Crystal record: Cu2ScIn5P4S4 (I-42m)

This crystal was derived from CuIn3P2S2 (P-4m2; itself a constructed crystal) by replacing 16.7% of the In by Ga in an ordered pattern, then replacing Ga by Sc.

We optimised the atoms and lattice with plane-wave HSE06 in VASP, keeping the symmetry. For comparison we relaxed it with r2SCAN (VASP) and the machine-learned potential MACE-MPA-0.

Computing times, on virtual CPUs of a shared AMD EPYC server
Method | k-points | One run
HSE06 (VASP) | 2×2×2 | 8.1 min on 16 CPUs
r2SCAN (VASP) | 4×4×4 | 3.5 min on 16 CPUs
MACE-MPA-0 | n/a | under 1 s on 1 CPU
One run is the wall time to compute the 16-atom cell from scratch, at fixed geometry with those k-points, plus any analysis of its bands, orbitals and charges, which differs between methods. Semilocal runs correct the energies, forces and stresses of HSE06 (VASP) for a coarse k-mesh, and a single run's time leaves them out.

The formation energy's elemental references include orthorhombic P and the S8 molecule. The HSE06 k-mesh is coarse, which can put its gap about 0.1 eV off.

Property | Method and value
Band gap (eV) | HSE06 gives 1.51, r2SCAN gives 0.68
Formation energy (eV/atom) | HSE06 gives −0.553, r2SCAN gives −0.581, MACE-MPA-0 gives −0.419
Volume per atom (Å³) | HSE06 gives 23.62, r2SCAN gives 23.50, MACE-MPA-0 gives 24.19
Bulk modulus (GPa) | MACE-MPA-0 gives 60

In HSE06 the gap is nearly direct.

At 0 K, MACE-MPA-0 finds no imaginary vibration in a supercell of 64 atoms.

The crystal is tetragonal (I-42m). Its primitive cell in fractional coordinates:
a, b, c = 5.753, 5.753, 12.119 Å; α, β, γ = 103.73°, 103.73°, 90°
P 0.4322 0.9334 0.3656
P 0.9334 0.4322 0.3656
P 0.0678 0.0678 0.6344
P 0.5666 0.5666 0.6344
S 0.696 0.1986 0.8946
S 0.1986 0.696 0.8946
S 0.804 0.804 0.1054
S 0.3014 0.3014 0.1054
Cu 0.9988 0.9988 0.9976
Cu 0.5012 0.5012 0.0024
Sc 0.25 0.25 0.5
In 0.75 0.75 0.5
In 0.1167 0.6167 0.2334
In 0.6167 0.1167 0.2334
In 0.3833 0.8833 0.7666
In 0.8833 0.3833 0.7666